Relaxed structures: P63/mmc Tb(0001) on Im-3m Cr(111)

4 cells of Tb(0001) on 3 of Cr(111), with [2-1-10] along [1-21]; the film is strained by −0.6% and −0.6% in the plane and +0.5% along its normal. The learned potential PET-MAD placed the film on the substrate, for up to three pairs of terminations. DFT then relaxed up to 6 Å on each side of the interface, with the rest of the substrate held and the rest of the film rigid, and the same atoms of each slab alone.

The interface (Cr42Tb20), relaxed in r2SCAN+rVV10:
62
Lattice="0 7.2279 0 -6.2595 -3.6139 0 0 0 38.4" pbc="T T F"
Cr -4.173 -2.409 6.993
Cr -2.086 1.205 6.993
Cr 0 4.819 6.993
Cr -4.173 0 7.845
Cr 0 0 7.845
Cr -2.086 3.614 7.845
Cr -2.086 -1.205 8.697
Cr -4.173 2.409 8.697
Cr 0 2.409 8.697
Cr -4.173 -2.409 9.549
Cr -2.086 1.205 9.549
Cr 0 4.819 9.549
Cr -4.173 0 10.4
Cr 0 0 10.4
Cr -2.086 3.614 10.4
Cr -2.086 -1.205 11.252
Cr -4.173 2.409 11.252
Cr 0 2.409 11.252
Cr -4.173 -2.409 12.104
Cr -2.086 1.205 12.104
Cr 0 4.819 12.104
Cr -4.175 0.001 12.958
Cr -2.086 3.615 12.958
Cr -0.001 7.226 12.958
Cr -2.091 -1.203 13.825
Cr -4.171 2.411 13.824
Cr -0.001 2.406 13.824
Cr -4.174 -2.409 14.679
Cr -2.088 1.205 14.677
Cr -0.001 4.819 14.669
Cr -4.18 0.002 15.515
Cr -2.083 3.618 15.516
Cr 0 7.223 15.515
Cr -2.123 -1.183 16.405
Cr -4.138 2.429 16.405
Cr -0.003 2.369 16.405
Cr -0.003 4.819 17.221
Cr -4.175 -2.41 17.321
Cr -2.088 1.205 17.31
Cr -4.324 0.088 18.006
Cr -1.94 3.699 18.008
Cr -0.005 7.057 18.007
Tb -2.66 -0.86 19.788
Tb -0.02 1.747 19.788
Tb -3.596 2.726 19.788
Tb -0.009 4.822 20.212
Tb -4.184 -2.404 22.858
Tb -0.995 -0.519 22.871
Tb -4.15 1.119 22.871
Tb -1.151 3.034 22.869
Tb -3.141 -0.593 25.683
Tb -0.012 1.214 25.683
Tb -3.141 3.021 25.683
Tb -0.012 4.828 25.683
Tb -4.181 -2.402 28.556
Tb -1.051 -0.595 28.556
Tb -4.181 1.212 28.556
Tb -1.051 3.019 28.556
Tb -3.138 -0.606 31.304
Tb -0.009 1.201 31.304
Tb -3.138 3.008 31.304
Tb -0.009 4.815 31.304

The strained slab of P63/mmc Tb(0001) alone (Tb20), relaxed in r2SCAN+rVV10:
20
Lattice="0 7.2279 0 -6.2595 -3.6139 0 0 0 25.6" pbc="T T F"
Tb -3.141 -0.609 7.179
Tb -0.011 1.198 7.179
Tb -3.141 3.005 7.179
Tb -0.011 4.812 7.179
Tb -4.184 -2.405 9.929
Tb -1.054 -0.598 9.929
Tb -4.184 1.209 9.929
Tb -1.054 3.015 9.929
Tb -3.143 -0.597 12.8
Tb -0.013 1.21 12.8
Tb -3.143 3.017 12.8
Tb -0.013 4.824 12.8
Tb -4.183 -2.405 15.672
Tb -1.053 -0.599 15.672
Tb -4.183 1.208 15.672
Tb -1.053 3.015 15.672
Tb -3.14 -0.61 18.421
Tb -0.01 1.197 18.421
Tb -3.14 3.004 18.421
Tb -0.01 4.811 18.421
